Relaxed structures from a DFT study of interstitial H in amorphous In-Ga-Zn oxide (In:Ga:Zn = 3:2:1)

They can include metastable forms and reference structures, such as a clean host or a free molecule. Learned potentials proposed many of the starting structures, and made any amorphous part.

A periodic cell (Ga24HIn36O102Zn12, charge +1), relaxed in r2SCAN:
175
Lattice="13.0751 0 0 0 13.0751 0 0 0 13.0751" pbc="T T T"
O 6.475 2.994 0.102
O 11.704 0.376 0.404
In 7.81 7.4 0.38
In 8.17 1.912 0.596
In 12.216 2.355 0.661
O 1.118 1.164 0.777
Zn 2.3 2.832 0.757
Zn 12.501 7.411 0.755
In 9.387 4.724 0.875
O 4.165 6.078 0.877
O 5.981 8.545 0.92
O 1.048 11.538 0.876
O 0.461 3.846 1.124
O 10.683 11.136 1.135
In 7.097 12.113 1.053
In 5.591 4.46 1.327
O 7.422 5.499 1.251
O 3.202 9.103 1.268
O 3.515 12.979 1.525
In 12.551 10.284 1.594
Ga 4.469 7.728 1.651
Ga 9.571 9.638 1.727
O 9.033 0.426 1.793
O 11.127 8.4 1.832
O 6.537 0.824 2.022
O 3.944 3.142 2.046
Ga 1.694 12.945 2.125
O 0.568 6.85 2.242
Zn 4.669 1.252 2.272
O 7.968 10.77 2.292
O 10.892 5.079 2.397
O 8.513 8.068 2.388
In 10.919 12.933 2.405
O 8.601 3.175 2.489
Ga 3.358 10.35 2.708
In 0.012 4.929 2.791
O 11.751 2.061 2.864
In 6.754 9.117 3.018
O 5.16 10.643 2.967
O 12.863 12.603 3.096
In 10.204 6.984 3.227
O 5.328 7.563 3.316
Zn 10.372 3.419 3.394
O 1.675 1.299 3.473
O 5.614 4.691 3.512
O 2.324 11.669 3.467
In 8.089 1.074 3.575
O 13.066 9.762 3.583
O 1.85 4.45 3.671
Zn 7.613 4.452 3.7
O 10.07 10.098 3.665
Ga 3.665 4.146 3.807
In 1.122 7.94 3.814
O 2.901 9.018 3.948
Ga 12.977 1.335 4.101
Zn 8.64 11.297 4.165
O 4.684 0.613 4.297
O 8.905 5.75 4.323
O 9.873 12.963 4.292
Ga 11.448 9.477 4.62
Ga 2.949 1.153 4.746
Ga 5.379 6.3 4.677
In 5.513 11.713 4.689
O 11.499 7.665 4.814
In 0.663 11.517 4.801
O 7.411 2.588 4.883
O 12.364 4.986 4.947
O 7.201 9.956 4.916
O 7.301 12.696 4.973
O 3.749 5.635 5.14
O 3.632 2.842 5.184
O 10.317 2.793 5.221
Zn 1.377 4.224 5.475
O 12.67 0.162 5.635
O 0.26 2.571 5.59
Ga 3.023 9.445 5.724
In 5.54 2.068 5.757
O 1.328 7.443 5.759
Ga 11.776 3.557 6.021
O 6.562 6.217 6.037
O 11.927 10.652 5.964
O 4.253 10.915 6.129
O 2.273 0.274 6.192
Ga 8.743 2.701 6.226
In 10.742 12.578 6.183
In 8.664 6.349 6.314
O 1.574 10.378 6.323
In 12.554 6.569 6.426
Ga 8.074 9.765 6.547
O 4.064 8.239 6.591
O 9.081 8.333 6.854
O 9.198 11.268 6.887
Zn 0.695 1.141 7.001
O 8.578 4.308 6.969
In 2.912 6.454 6.974
O 8.936 1.114 7.117
O 5.556 0.332 7.167
O 1.169 5.112 7.164
In 7.507 12.584 7.226
O 5.978 3.086 7.468
O 10.592 6.262 7.479
O 6.807 10.573 7.635
In 3.497 12.382 7.555
Zn 6.311 5.024 7.68
In 0.039 10.021 7.703
O 11.641 3.733 7.814
In 5.048 9.583 7.847
O 12.791 7.932 8.057
O 4.47 5.617 8.342
O 11.041 12.959 8.26
In 10.577 8.069 8.561
In 9.711 4.606 8.703
O 0.534 1.743 8.793
In 0.434 3.918 8.808
O 7.772 5.931 8.773
O 0.848 11.753 8.75
In 5.434 1.663 8.922
O 2.575 7.431 8.899
O 11.371 10.03 8.891
O 3.577 10.728 8.902
Zn 9.914 11.304 8.928
O 3.541 0.748 9.023
Ga 9.679 1.047 9.029
O 5.716 8.073 9.104
O 8.379 12.696 9.29
O 2.444 3.593 9.471
O 9.309 2.724 9.557
Ga 4.006 4.471 9.731
Ga 4.2 7.217 9.719
Ga 7.349 7.399 9.738
In 12.591 0.114 9.781
O 8.874 8.478 9.751
In 0.786 7.33 9.981
Ga 2.027 11.005 9.96
O 5.241 3.265 10.224
O 0.339 5.338 10.309
In 2.338 1.762 10.37
O 0.99 9.465 10.397
H 3.889 9.54 10.521
O 10.451 4.902 10.572
O 11.592 7.752 10.6
O 5.996 0.62 10.687
O 10.741 0.818 10.69
Ga 7.308 12.466 10.832
O 7.103 10.628 10.887
O 4.208 5.87 10.99
O 9.969 10.785 10.97
O 1.18 0.269 11.129
Zn 10.63 2.939 11.093
O 4.047 8.796 11.134
In 11.988 9.79 11.057
Ga 8.61 9.553 11.25
O 7.01 7.867 11.523
O 12.345 11.763 11.545
Ga 10.941 6.299 11.571
O 12.56 2.993 11.717
O 2.768 11.102 11.663
Zn 5.404 2.223 11.826
O 3.575 1.597 12.145
Ga 0.38 4.586 12.099
O 1.841 7.235 12.05
In 5.763 9.559 12.134
In 10.343 12.438 12.239
O 2.234 4.284 12.403
Ga 3.045 5.921 12.438
O 8.214 12.986 12.426
In 2.022 9.271 12.502
In 3.79 12.656 12.584
Ga 0.375 12.82 12.73
O 12.267 5.855 12.774
O 9.585 6.447 12.831
O 5.515 11.507 12.931
O 13.006 9.141 12.972
O 9.961 2.921 13.061
O 8.723 9.329 13.072

A periodic cell (Ga24HIn36O102Zn12, charge +1), relaxed in HSE06:
175
Lattice="13.0751 0 0 0 13.0751 0 0 0 13.0751" pbc="T T T"
O 6.449 2.968 0.134
O 11.693 0.389 0.396
In 7.812 7.394 0.371
In 8.159 1.928 0.628
In 12.2 2.36 0.677
O 1.112 1.192 0.794
Zn 12.506 7.417 0.778
Zn 2.196 2.94 0.938
In 9.379 4.733 0.893
O 4.171 6.079 0.872
O 5.985 8.543 0.912
O 1.035 11.571 0.868
In 7.11 12.118 1.032
O 10.687 11.14 1.146
O 0.393 3.842 1.232
O 7.41 5.493 1.219
In 5.586 4.464 1.328
O 3.199 9.095 1.272
O 3.508 12.982 1.525
Ga 4.478 7.728 1.641
In 12.553 10.308 1.576
Ga 9.572 9.631 1.72
O 9.03 0.45 1.81
O 11.114 8.395 1.836
O 6.539 0.803 2.025
O 3.932 3.159 2.071
Ga 1.69 12.95 2.117
Zn 4.669 1.256 2.259
O 0.56 6.86 2.28
O 7.959 10.772 2.27
O 10.865 5.09 2.422
O 8.498 8.067 2.374
In 10.91 12.939 2.399
O 8.591 3.187 2.498
Ga 3.353 10.332 2.713
O 11.725 2.021 2.873
In 13.067 4.966 2.855
In 6.754 9.121 3.003
O 5.148 10.628 2.979
O 12.847 12.593 3.088
In 10.176 6.994 3.231
O 5.326 7.574 3.309
Zn 10.367 3.398 3.392
O 2.303 11.649 3.445
O 1.672 1.278 3.489
O 5.615 4.705 3.504
In 8.08 1.054 3.584
O 13.052 9.756 3.557
O 1.854 4.448 3.682
Zn 7.614 4.459 3.711
O 10.05 10.071 3.658
Ga 3.668 4.161 3.831
In 1.122 7.959 3.833
O 2.893 9.021 3.969
Ga 12.97 1.314 4.098
Zn 8.636 11.285 4.151
O 4.687 0.611 4.299
O 8.874 5.788 4.335
O 9.875 12.946 4.293
Ga 11.439 9.462 4.592
Ga 2.957 1.153 4.749
Ga 5.382 6.31 4.667
In 5.515 11.716 4.67
O 11.479 7.659 4.81
In 0.65 11.495 4.768
O 7.415 2.568 4.884
O 7.203 9.945 4.899
O 12.364 4.978 4.972
O 7.297 12.682 4.962
O 3.759 5.649 5.148
O 3.654 2.836 5.178
O 10.31 2.798 5.231
Zn 1.365 4.211 5.483
O 12.689 0.13 5.621
O 0.242 2.554 5.582
O 1.297 7.389 5.747
Ga 3.04 9.491 5.73
In 5.548 2.063 5.751
O 11.918 10.632 5.94
Ga 11.772 3.542 6.031
O 6.552 6.225 6.034
O 4.265 10.937 6.122
O 2.317 0.284 6.211
Ga 8.736 2.706 6.232
In 10.762 12.541 6.16
In 8.647 6.354 6.329
O 1.54 10.356 6.288
In 12.532 6.567 6.432
Ga 8.066 9.761 6.529
O 4.033 8.269 6.619
O 9.047 8.326 6.881
O 9.195 11.263 6.853
Zn 0.713 1.119 6.984
O 8.61 4.317 6.967
In 2.899 6.468 6.972
O 8.906 1.128 7.133
O 5.598 0.347 7.158
O 1.197 5.095 7.174
In 7.526 12.575 7.214
O 5.99 3.1 7.44
O 10.588 6.28 7.486
In 3.574 12.416 7.548
O 6.797 10.572 7.61
Zn 6.287 5.045 7.681
In 0.02 10.015 7.68
O 11.67 3.763 7.816
In 5.052 9.58 7.862
O 12.786 7.935 8.05
O 11.057 12.966 8.222
O 4.444 5.615 8.351
In 10.568 8.068 8.572
In 9.73 4.612 8.697
O 0.547 1.735 8.771
In 0.466 3.901 8.796
O 7.763 5.937 8.766
O 0.821 11.717 8.766
In 5.487 1.7 8.904
O 2.568 7.426 8.904
O 11.366 10.017 8.877
O 3.585 10.751 8.88
Zn 9.939 11.31 8.915
O 3.599 0.787 8.983
Ga 9.695 1.044 9.008
O 5.704 8.067 9.112
O 8.429 12.663 9.271
O 9.354 2.724 9.538
O 2.435 3.579 9.547
Ga 4 4.465 9.738
Ga 4.189 7.208 9.723
Ga 7.346 7.396 9.742
In 12.601 0.119 9.767
O 8.877 8.461 9.771
Ga 2.027 10.959 9.932
In 0.779 7.323 9.967
O 5.259 3.284 10.212
O 0.338 5.333 10.283
In 2.391 1.718 10.364
O 0.989 9.439 10.395
O 6.131 0.673 10.611
O 10.426 4.932 10.569
O 11.59 7.764 10.603
H 3.902 9.554 10.551
O 10.754 0.799 10.663
Ga 7.364 12.462 10.816
O 7.131 10.629 10.896
O 4.178 5.862 10.994
In 12.008 9.795 11.05
O 10 10.772 10.982
O 1.138 0.328 11.132
Zn 10.604 2.961 11.104
O 4.071 8.809 11.149
Ga 8.637 9.555 11.251
O 7.003 7.848 11.526
O 12.357 11.763 11.546
Ga 10.931 6.314 11.577
O 2.733 11.09 11.649
Zn 5.45 2.198 11.791
O 12.51 3.029 11.767
O 3.662 1.479 12.049
O 1.851 7.241 12.036
Ga 0.356 4.608 12.064
In 5.796 9.55 12.131
In 10.365 12.441 12.217
Ga 3.03 5.918 12.449
O 8.241 12.969 12.431
O 2.173 4.311 12.49
In 2.024 9.257 12.496
In 3.78 12.598 12.609
Ga 0.368 12.852 12.728
O 12.278 5.884 12.758
O 9.588 6.44 12.847
O 5.528 11.494 12.923
O 13.022 9.15 12.985
O 9.92 2.936 13.071
O 8.729 9.311 13.065

A periodic cell (Ga24HIn36O102Zn12, charge +1), relaxed in r2SCAN:
175
Lattice="13.0751 0 0 0 13.0751 0 0 0 13.0751" pbc="T T T"
O 9.913 2.911 0.001
O 6.469 3.011 0.093
O 11.694 0.359 0.415
In 7.76 7.416 0.383
In 8.137 1.883 0.605
In 12.171 2.328 0.714
Zn 2.419 2.693 0.707
Zn 12.489 7.417 0.733
O 1.093 1.193 0.813
O 4.188 6.094 0.829
O 5.993 8.608 0.896
O 1.033 11.582 0.907
In 9.343 4.689 0.951
O 10.71 11.111 1.127
In 7.064 12.097 1.063
O 0.409 3.844 1.175
In 5.584 4.467 1.338
O 7.397 5.522 1.271
O 3.17 9.096 1.291
O 3.495 13.043 1.53
Ga 4.482 7.756 1.59
In 12.588 10.263 1.568
Ga 9.59 9.62 1.708
O 9.051 0.432 1.815
O 11.13 8.373 1.811
O 6.553 0.828 2.025
O 3.949 3.142 2.063
O 0.555 6.835 2.24
Ga 1.679 12.964 2.15
Zn 4.692 1.256 2.302
O 7.988 10.766 2.272
O 10.877 5.09 2.397
O 8.518 8.056 2.38
In 10.919 12.888 2.415
O 8.597 3.189 2.498
Ga 3.363 10.355 2.707
O 11.734 2.08 2.895
In 13.063 4.935 2.851
O 5.171 10.676 2.938
In 6.757 9.128 2.998
O 12.858 12.628 3.124
In 10.204 6.994 3.244
O 5.343 7.57 3.259
Zn 10.354 3.437 3.444
O 1.663 1.311 3.504
O 5.628 4.675 3.506
O 2.33 11.677 3.465
In 8.119 1.064 3.592
O 0.008 9.753 3.567
O 10.083 10.081 3.647
O 1.805 4.377 3.71
Zn 7.604 4.442 3.743
Ga 3.64 4.149 3.813
In 1.174 7.936 3.79
O 2.928 9.031 3.957
Ga 12.961 1.344 4.128
Zn 8.652 11.282 4.157
O 4.682 0.614 4.3
O 8.928 5.731 4.325
O 9.88 12.932 4.305
Ga 5.387 6.304 4.615
Ga 11.467 9.478 4.609
In 5.521 11.71 4.689
Ga 2.952 1.173 4.756
O 11.496 7.668 4.817
In 0.667 11.522 4.795
O 7.411 2.582 4.866
O 7.21 9.965 4.899
O 12.308 4.977 4.972
O 3.724 5.69 5.018
O 7.303 12.701 4.986
O 3.662 2.852 5.206
O 10.271 2.766 5.252
Zn 1.336 4.229 5.517
O 0.216 2.58 5.625
O 12.671 0.158 5.657
O 1.352 7.389 5.725
Ga 3.046 9.47 5.726
In 5.555 2.041 5.755
O 6.572 6.208 5.975
O 11.929 10.66 5.952
Ga 11.719 3.546 6.051
O 4.261 10.925 6.119
O 2.273 0.287 6.194
In 10.742 12.577 6.203
Ga 8.677 2.689 6.269
In 8.669 6.366 6.302
O 1.575 10.377 6.309
In 12.563 6.586 6.416
Ga 8.075 9.769 6.537
O 4.071 8.246 6.583
O 9.109 8.347 6.797
O 8.604 4.334 6.941
In 2.974 6.432 6.944
O 9.198 11.266 6.909
Zn 0.695 1.141 7.008
O 8.935 1.103 7.143
O 5.547 0.302 7.169
O 1.142 5.131 7.193
In 7.503 12.569 7.247
O 6.239 2.975 7.445
O 10.601 6.279 7.517
In 3.511 12.418 7.549
Zn 6.314 4.984 7.607
O 6.805 10.544 7.635
In 0.05 10.083 7.705
O 11.583 3.727 7.848
In 5.038 9.562 7.873
O 4.419 5.303 8.028
O 12.821 7.985 7.996
O 11.052 12.964 8.28
In 10.571 8.123 8.526
In 9.669 4.617 8.699
O 7.734 5.948 8.728
O 0.541 1.77 8.785
In 0.383 3.924 8.808
O 0.903 11.769 8.786
In 5.475 1.674 8.91
O 2.68 7.356 8.918
O 11.387 10.063 8.887
O 3.621 10.78 8.856
O 3.54 0.838 8.987
Ga 9.684 1.048 9.044
Zn 9.907 11.307 8.961
O 5.633 8.05 9.165
O 8.379 12.699 9.312
O 9.314 2.733 9.576
O 2.306 3.748 9.64
Ga 3.957 4.547 9.609
Ga 7.315 7.415 9.703
O 8.835 8.52 9.674
In 12.615 0.126 9.788
In 0.846 7.367 9.852
Ga 2.122 10.945 9.94
Ga 4.109 7.505 10.064
O 5.095 3.257 10.178
O 0.041 5.445 10.231
O 1.034 9.449 10.346
In 2.363 1.831 10.361
O 11.644 7.793 10.508
O 6.018 0.668 10.69
O 10.736 0.822 10.707
O 10.181 5.006 10.655
O 4.225 5.865 10.923
O 7.117 10.646 10.912
Ga 7.304 12.482 10.857
In 12.035 9.796 11.05
O 9.981 10.751 10.985
Zn 10.564 2.922 11.139
Ga 11.541 6.069 11.122
O 1.101 0.458 11.179
Ga 8.6 9.515 11.246
O 3.974 8.735 11.437
O 7.047 7.91 11.497
O 12.37 11.77 11.537
O 2.662 11.188 11.685
Zn 5.391 2.279 11.8
O 12.472 3.094 11.78
H 9.337 5.87 11.835
O 1.794 7.138 11.959
In 5.696 9.608 12.074
O 3.564 1.635 12.179
In 10.349 12.415 12.236
Ga 0.419 4.515 12.417
Ga 3.074 5.901 12.39
In 2.103 9.205 12.437
O 2.257 4.264 12.481
O 8.216 12.981 12.452
In 3.759 12.676 12.597
O 9.46 6.32 12.71
Ga 0.381 12.835 12.735
O 12.258 5.85 12.78
O 13.067 9.128 12.947
O 5.497 11.558 12.907
O 8.791 9.262 13.061

A periodic cell (Ga24HIn36O102Zn12, charge +1), relaxed in HSE06:
175
Lattice="13.0751 0 0 0 13.0751 0 0 0 13.0751" pbc="T T T"
O 9.879 2.915 0.016
O 6.449 2.98 0.125
O 11.684 0.351 0.409
In 7.772 7.406 0.368
In 8.131 1.888 0.638
In 12.151 2.304 0.739
Zn 2.505 2.613 0.656
O 1.08 1.214 0.81
O 4.196 6.089 0.822
Zn 12.481 7.431 0.751
O 6.002 8.598 0.887
O 1.028 11.609 0.891
In 9.33 4.688 0.974
In 7.078 12.097 1.049
O 10.715 11.107 1.141
O 7.386 5.519 1.246
O 0.276 3.862 1.252
In 5.587 4.469 1.341
O 3.179 9.082 1.288
O 3.48 0.027 1.509
In 12.597 10.286 1.549
Ga 4.496 7.746 1.578
Ga 9.595 9.605 1.704
O 9.054 0.451 1.84
O 11.118 8.363 1.826
O 6.567 0.799 2.038
O 3.971 3.142 2.066
Ga 1.676 12.967 2.139
Zn 4.715 1.257 2.321
O 0.547 6.841 2.268
O 7.979 10.762 2.254
O 10.844 5.097 2.43
O 8.505 8.05 2.369
In 10.908 12.878 2.418
O 8.585 3.196 2.51
Ga 3.362 10.32 2.712
O 11.706 2.022 2.908
In 13.047 4.97 2.91
In 6.76 9.123 2.985
O 5.16 10.656 2.95
O 12.845 12.605 3.11
In 10.174 6.997 3.256
O 5.341 7.577 3.254
Zn 10.353 3.407 3.436
O 2.319 11.653 3.427
O 1.655 1.272 3.523
O 5.63 4.687 3.499
O 13.07 9.745 3.54
In 8.115 1.042 3.611
O 10.063 10.054 3.643
O 1.804 4.371 3.712
Ga 3.637 4.153 3.81
Zn 7.605 4.448 3.758
In 1.163 7.945 3.807
O 2.912 9.027 3.974
Ga 12.954 1.319 4.13
Zn 8.646 11.265 4.147
O 4.688 0.602 4.312
O 9.881 12.909 4.316
O 8.891 5.772 4.35
Ga 5.385 6.304 4.605
Ga 11.46 9.46 4.581
In 5.527 11.699 4.677
Ga 2.96 1.168 4.758
O 11.489 7.66 4.812
In 0.658 11.497 4.753
O 7.412 2.56 4.874
O 7.21 9.954 4.885
O 12.312 4.973 4.996
O 3.727 5.691 5.019
O 7.298 12.684 4.985
O 3.685 2.843 5.181
O 10.263 2.771 5.259
Zn 1.33 4.214 5.518
O 12.691 0.123 5.646
O 0.197 2.561 5.616
O 1.33 7.348 5.714
Ga 3.052 9.505 5.73
In 5.558 2.041 5.756
O 11.918 10.641 5.926
O 6.553 6.21 5.977
Ga 11.714 3.536 6.057
O 4.264 10.947 6.11
O 2.321 0.318 6.226
In 10.762 12.533 6.19
Ga 8.673 2.698 6.276
In 8.641 6.369 6.331
O 1.546 10.372 6.272
In 12.551 6.587 6.428
Ga 8.06 9.767 6.529
O 4.045 8.273 6.601
O 9.075 8.342 6.819
In 2.971 6.442 6.939
O 9.187 11.264 6.894
Zn 0.707 1.126 6.995
O 8.632 4.339 6.954
O 5.578 0.324 7.179
O 8.895 1.124 7.169
O 1.166 5.119 7.189
In 7.514 12.566 7.242
O 6.217 2.995 7.433
O 10.603 6.302 7.528
In 3.576 12.447 7.547
Zn 6.283 5.006 7.615
O 6.782 10.548 7.61
In 0.032 10.094 7.678
O 11.603 3.743 7.846
In 5.03 9.559 7.891
O 4.386 5.304 8.039
O 12.823 8.012 7.976
O 11.051 12.977 8.25
In 10.565 8.133 8.534
In 9.694 4.626 8.701
O 7.729 5.965 8.717
O 0.549 1.768 8.772
In 0.408 3.925 8.79
O 3.612 10.799 8.832
O 0.873 11.748 8.795
In 5.502 1.703 8.909
O 2.694 7.373 8.914
O 11.383 10.067 8.873
O 3.582 0.847 8.991
Ga 9.687 1.055 9.032
Zn 9.915 11.317 8.962
O 5.626 8.054 9.176
O 8.399 12.69 9.31
O 9.356 2.745 9.576
Ga 3.943 4.542 9.618
O 2.299 3.733 9.688
Ga 7.318 7.425 9.702
O 8.833 8.53 9.68
In 12.611 0.128 9.774
In 0.859 7.389 9.815
Ga 2.119 10.941 9.926
O 0.022 5.501 10.101
Ga 4.104 7.503 10.082
O 5.108 3.274 10.174
In 2.365 1.801 10.334
O 1.045 9.447 10.355
O 11.639 7.82 10.497
O 6.078 0.695 10.663
O 10.744 0.807 10.688
O 10.191 5.044 10.65
O 4.201 5.858 10.931
O 7.134 10.656 10.941
Ga 7.333 12.489 10.857
In 12.053 9.802 11.04
O 9.999 10.747 10.995
Ga 11.591 6.075 11.067
O 1.073 0.485 11.171
Zn 10.553 2.94 11.16
Ga 8.616 9.518 11.251
O 3.993 8.762 11.429
O 7.052 7.91 11.496
O 12.373 11.771 11.53
O 2.658 11.196 11.671
Zn 5.413 2.275 11.781
O 12.446 3.122 11.832
H 9.403 5.857 11.85
O 1.825 7.151 11.932
O 3.579 1.601 12.146
In 5.716 9.603 12.08
In 10.361 12.417 12.217
Ga 3.058 5.89 12.402
In 2.115 9.197 12.423
Ga 0.389 4.496 12.546
O 8.232 12.977 12.464
O 2.221 4.271 12.574
In 3.76 12.651 12.607
O 12.308 5.907 12.726
O 9.464 6.293 12.736
Ga 0.372 12.851 12.723
O 5.5 11.555 12.915
O 0.011 9.142 12.956
O 8.807 9.242 13.057

A periodic cell (Ga24HIn36O102Zn12, charge +1), relaxed in r2SCAN:
175
Lattice="13.0751 0 0 0 13.0751 0 0 0 13.0751" pbc="T T T"
O 6.536 2.997 0.07
O 11.733 0.391 0.384
In 7.84 7.435 0.358
In 8.221 1.899 0.558
In 12.262 2.369 0.63
H 1.573 6.934 0.594
Zn 2.392 2.748 0.692
O 1.137 1.184 0.802
In 9.425 4.74 0.843
Zn 12.35 7.424 0.775
O 4.35 6.023 0.898
O 6.027 8.605 0.886
O 1.078 11.556 0.883
In 7.059 12.108 1.03
O 0.473 3.909 1.054
O 10.726 11.149 1.113
O 7.494 5.527 1.215
O 3.231 9.109 1.326
In 5.721 4.416 1.379
O 3.533 13.009 1.513
Ga 4.539 7.742 1.592
In 12.591 10.294 1.569
Ga 9.585 9.675 1.711
O 9.079 0.446 1.775
O 11.133 8.434 1.862
O 6.566 0.829 2.01
O 3.992 3.146 2.051
Ga 1.723 12.961 2.135
O 0.638 6.868 2.155
Zn 4.7 1.25 2.288
O 7.994 10.802 2.262
O 10.919 5.118 2.372
O 8.53 8.097 2.381
In 10.954 12.95 2.386
O 8.632 3.186 2.47
Ga 3.407 10.37 2.726
O 11.803 2.108 2.845
In 0.03 4.941 2.759
O 5.205 10.701 2.947
In 6.772 9.151 2.989
O 12.89 12.629 3.086
In 10.176 6.992 3.228
O 5.374 7.577 3.273
Zn 10.4 3.439 3.377
In 8.127 1.087 3.547
O 1.708 1.309 3.489
O 5.691 4.666 3.527
O 2.354 11.685 3.465
O 0.031 9.756 3.555
O 10.096 10.145 3.632
O 1.841 4.418 3.655
Ga 3.673 4.149 3.786
Zn 7.668 4.414 3.755
In 1.213 7.951 3.758
O 2.956 9.049 3.973
Ga 13.005 1.366 4.095
Zn 8.663 11.329 4.143
O 4.707 0.625 4.3
O 8.936 5.738 4.335
O 9.902 12.989 4.271
Ga 5.415 6.301 4.618
Ga 11.472 9.491 4.568
In 5.55 11.729 4.699
Ga 2.977 1.178 4.764
O 11.478 7.684 4.783
In 0.677 11.537 4.772
O 7.452 2.588 4.87
O 12.359 4.987 4.907
O 7.224 9.992 4.889
O 3.75 5.683 5.018
O 7.333 12.727 4.975
O 10.331 2.797 5.207
O 3.677 2.865 5.186
Zn 1.371 4.275 5.47
O 12.688 0.185 5.624
O 0.28 2.599 5.588
In 5.58 2.065 5.744
O 1.342 7.399 5.692
Ga 3.05 9.492 5.739
O 11.923 10.687 5.91
Ga 11.785 3.565 6.007
O 6.574 6.237 6
O 4.28 10.936 6.122
O 2.302 0.299 6.21
Ga 8.76 2.694 6.235
In 10.743 12.626 6.174
In 8.663 6.36 6.314
In 12.543 6.585 6.347
O 1.569 10.398 6.298
Ga 8.091 9.792 6.518
O 4.057 8.257 6.602
O 9.1 8.355 6.792
In 2.965 6.446 6.945
O 9.217 11.283 6.885
Zn 0.712 1.169 6.987
O 8.617 4.317 6.95
O 8.998 1.1 7.103
O 5.574 0.327 7.166
O 1.146 5.157 7.166
In 7.526 12.592 7.234
O 6.159 3.027 7.447
O 10.6 6.285 7.468
Zn 6.312 5.01 7.625
In 0.003 10.108 7.645
O 6.824 10.56 7.626
In 3.54 12.412 7.562
O 11.653 3.754 7.801
O 12.756 8.001 7.922
In 5.072 9.561 7.862
O 4.443 5.431 8.096
O 11.082 12.943 8.262
In 10.519 8.116 8.504
In 9.731 4.614 8.681
O 7.752 5.971 8.721
O 0.537 1.742 8.776
In 0.432 3.924 8.812
O 3.611 10.733 8.837
O 0.879 11.669 8.836
In 5.467 1.702 8.916
O 2.579 7.396 8.917
O 11.385 10.037 8.884
Zn 9.927 11.312 8.938
O 3.578 0.777 9.035
Ga 9.72 1.04 9.033
O 5.605 8.082 9.215
O 8.396 12.705 9.287
O 2.42 3.613 9.444
O 9.35 2.724 9.539
Ga 3.975 4.541 9.608
In 0.648 7.33 9.699
Ga 7.296 7.409 9.721
O 8.818 8.517 9.69
In 12.636 0.099 9.785
Ga 2.125 10.83 9.936
Ga 4.034 7.522 10.022
O 5.175 3.313 10.196
O 0.412 5.392 10.318
In 2.368 1.801 10.367
O 10.48 4.91 10.541
O 11.581 7.758 10.512
O 1.058 9.314 10.454
O 6.046 0.683 10.678
O 10.765 0.806 10.691
Ga 7.317 12.483 10.829
O 4.118 5.897 10.914
O 7.088 10.648 10.887
O 9.982 10.768 10.959
Zn 10.664 2.942 11.073
In 12.029 9.775 11.051
O 1.124 0.418 11.174
Ga 8.586 9.556 11.233
Ga 10.965 6.312 11.526
O 7.036 7.909 11.508
O 3.898 8.676 11.472
O 12.384 11.739 11.547
O 12.582 3.046 11.686
O 2.688 11.171 11.66
Zn 5.419 2.28 11.797
Ga 0.428 4.607 12.122
In 5.663 9.571 12.051
O 3.599 1.626 12.159
In 10.37 12.416 12.232
O 2.297 4.208 12.376
O 8.231 12.976 12.425
Ga 3.238 5.751 12.508
In 2.099 9.286 12.53
In 3.78 12.675 12.566
O 12.315 5.924 12.717
Ga 0.399 12.825 12.731
O 9.639 6.48 12.81
O 1.963 7.082 12.775
O 5.492 11.525 12.891
O 10 2.936 13.037
O 13.056 9.111 12.971
O 8.8 9.325 13.05
